Relaxed structures: SrAuIn2Ge

In SrAuIn2Ge, every Au atom was replaced by Cu, Ag or Cd. Each began in the structure of SrAuIn2Ge, and the atoms and the lattice relaxed within its symmetry.

SrAuIn2Ge (I4mm), relaxed in LDA (VASP):
{"group": "I4mm", "cell": {"a": 4.467, "c": 11.678}, "sites": [["Au", "2a", 0, 0, 0.6125], ["Ge", "2a", 0, 0, 0.4008], ["In", "4b", 0, 0.5, 0.25], ["Sr", "2a", 0, 0, 0.9995]]}

SrAuIn2Ge (I4mm), relaxed in MS-B86bl (VASP):
{"group": "I4mm", "cell": {"a": 4.582, "c": 11.813}, "sites": [["Au", "2a", 0, 0, 0.6132], ["Ge", "2a", 0, 0, 0.4011], ["In", "4b", 0, 0.5, 0.2492], ["Sr", "2a", 0, 0, 0.0002]]}

SrAuIn2Ge (I4mm), relaxed in r2SCAN+SOC (our DFT code):
{"group": "I4mm", "cell": {"a": 4.548, "c": 11.844}, "sites": [["Au", "2a", 0, 0, 0.6132], ["Ge", "2a", 0, 0, 0.401], ["In", "4b", 0, 0.5, 0.2492], ["Sr", "2a", 0, 0, 0.0002]]}

SrAuIn2Ge (I4mm), relaxed in HSE06 (our DFT code):
{"group": "I4mm", "cell": {"a": 4.564, "c": 11.885}, "sites": [["Au", "2a", 0, 0, 0.6121], ["Ge", "2a", 0, 0, 0.4001], ["In", "4b", 0, 0.5, 0.2503], ["Sr", "2a", 0, 0, 0]]}

SrCuIn2Ge (I4mm), relaxed in PBEsol (our DFT code):
{"group": "I4mm", "cell": {"a": 4.438, "c": 11.356}, "sites": [["Cu", "2a", 0, 0, 0.6171], ["Ge", "2a", 0, 0, 0.4087], ["In", "4b", 0, 0.5, 0.2447], ["Sr", "2a", 0, 0, 0.9975]]}

SrCuIn2Ge (I4mm), relaxed in LDA (VASP):
{"group": "I4mm", "cell": {"a": 4.385, "c": 11.222}, "sites": [["Cu", "2a", 0, 0, 0.6175], ["Ge", "2a", 0, 0, 0.4091], ["In", "4b", 0, 0.5, 0.2445], ["Sr", "2a", 0, 0, 0.9971]]}

SrCuIn2Ge (I4mm), relaxed in r2SCAN+SOC (our DFT code):
{"group": "I4mm", "cell": {"a": 4.471, "c": 11.47}, "sites": [["Cu", "2a", 0, 0, 0.6169], ["Ge", "2a", 0, 0, 0.4081], ["In", "4b", 0, 0.5, 0.2447], ["Sr", "2a", 0, 0, 0.9983]]}

SrCuIn2Ge (I4mm), relaxed in HSE06 (our DFT code):
{"group": "I4mm", "cell": {"a": 4.48, "c": 11.589}, "sites": [["Cu", "2a", 0, 0, 0.6146], ["Ge", "2a", 0, 0, 0.4062], ["In", "4b", 0, 0.5, 0.246], ["Sr", "2a", 0, 0, 0.9999]]}

SrAgIn2Ge (I4mm), relaxed in PBEsol (our DFT code):
{"group": "I4mm", "cell": {"a": 4.495, "c": 11.958}, "sites": [["Ag", "2a", 0, 0, 0.6121], ["Ge", "2a", 0, 0, 0.4008], ["In", "4b", 0, 0.5, 0.2507], ["Sr", "2a", 0, 0, 0.9985]]}

SrAgIn2Ge (I4mm), relaxed in LDA (VASP):
{"group": "I4mm", "cell": {"a": 4.443, "c": 11.805}, "sites": [["Ag", "2a", 0, 0, 0.6125], ["Ge", "2a", 0, 0, 0.401], ["In", "4b", 0, 0.5, 0.2505], ["Sr", "2a", 0, 0, 0.9983]]}

SrAgIn2Ge (I4mm), relaxed in MS-B86bl (VASP):
{"group": "I4mm", "cell": {"a": 4.565, "c": 12.028}, "sites": [["Ag", "2a", 0, 0, 0.6121], ["Ge", "2a", 0, 0, 0.3998], ["In", "4b", 0, 0.5, 0.2505], ["Sr", "2a", 0, 0, 0.9999]]}

SrAgIn2Ge (I4mm), relaxed in r2SCAN+SOC (our DFT code):
{"group": "I4mm", "cell": {"a": 4.537, "c": 12.061}, "sites": [["Ag", "2a", 0, 0, 0.6123], ["Ge", "2a", 0, 0, 0.4], ["In", "4b", 0, 0.5, 0.2506], ["Sr", "2a", 0, 0, 0.9993]]}

SrAgIn2Ge (I4mm), relaxed in HSE06 (our DFT code):
{"group": "I4mm", "cell": {"a": 4.556, "c": 12.092}, "sites": [["Ag", "2a", 0, 0, 0.6113], ["Ge", "2a", 0, 0, 0.399], ["In", "4b", 0, 0.5, 0.2516], ["Sr", "2a", 0, 0, 0.9993]]}

SrCdIn2Ge (I4mm), relaxed in PBEsol (our DFT code):
{"group": "I4mm", "cell": {"a": 4.724, "c": 11.594}, "sites": [["Cd", "2a", 0, 0, 0.6148], ["Ge", "2a", 0, 0, 0.3912], ["In", "4b", 0, 0.5, 0.255], ["Sr", "2a", 0, 0, 0.9968]]}

SrCdIn2Ge (I4mm), relaxed in LDA (VASP):
{"group": "I4mm", "cell": {"a": 4.668, "c": 11.429}, "sites": [["Cd", "2a", 0, 0, 0.6152], ["Ge", "2a", 0, 0, 0.3912], ["In", "4b", 0, 0.5, 0.2547], ["Sr", "2a", 0, 0, 0.9969]]}

SrCdIn2Ge (I4mm), relaxed in r2SCAN+SOC (our DFT code):
{"group": "I4mm", "cell": {"a": 4.767, "c": 11.669}, "sites": [["Cd", "2a", 0, 0, 0.6157], ["Ge", "2a", 0, 0, 0.3913], ["In", "4b", 0, 0.5, 0.2547], ["Sr", "2a", 0, 0, 0.9964]]}

SrCdIn2Ge (I4mm), relaxed in HSE06 (our DFT code):
{"group": "I4mm", "cell": {"a": 4.788, "c": 11.742}, "sites": [["Cd", "2a", 0, 0, 0.6142], ["Ge", "2a", 0, 0, 0.3894], ["In", "4b", 0, 0.5, 0.2558], ["Sr", "2a", 0, 0, 0.9977]]}

SrCuIn2Ge (I4mm), held on the lattice of SrAuIn2Ge, relaxed in r2SCAN (our DFT code):
{"group": "I4mm", "cell": {"a": 4.551, "c": 11.893}, "sites": [["Cu", "2a", 0, 0, 0.6163], ["Ge", "2a", 0, 0, 0.4081], ["In", "4b", 0, 0.5, 0.2448], ["Sr", "2a", 0, 0, 0.9989]]}

SrCuIn2Ge (I4mm), held on the lattice of SrAuIn2Ge, relaxed in PBEsol (our DFT code):
{"group": "I4mm", "cell": {"a": 4.517, "c": 11.795}, "sites": [["Cu", "2a", 0, 0, 0.6162], ["Ge", "2a", 0, 0, 0.4089], ["In", "4b", 0, 0.5, 0.2447], ["Sr", "2a", 0, 0, 0.9983]]}

SrCuIn2Ge (I4mm), held on the lattice of SrAuIn2Ge, relaxed in LDA (VASP):
{"group": "I4mm", "cell": {"a": 4.467, "c": 11.678}, "sites": [["Cu", "2a", 0, 0, 0.6166], ["Ge", "2a", 0, 0, 0.4092], ["In", "4b", 0, 0.5, 0.2444], ["Sr", "2a", 0, 0, 0.9982]]}

SrCuIn2Ge (I4mm), held on the lattice of SrAuIn2Ge, relaxed in r2SCAN+SOC (our DFT code):
{"group": "I4mm", "cell": {"a": 4.548, "c": 11.842}, "sites": [["Cu", "2a", 0, 0, 0.6165], ["Ge", "2a", 0, 0, 0.4081], ["In", "4b", 0, 0.5, 0.2447], ["Sr", "2a", 0, 0, 0.9988]]}

SrCuIn2Ge (I4mm), held on the lattice of SrAuIn2Ge, relaxed in HSE06 (our DFT code):
{"group": "I4mm", "cell": {"a": 4.564, "c": 11.887}, "sites": [["Cu", "2a", 0, 0, 0.6143], ["Ge", "2a", 0, 0, 0.4057], ["In", "4b", 0, 0.5, 0.2462], ["Sr", "2a", 0, 0, 0.0003]]}
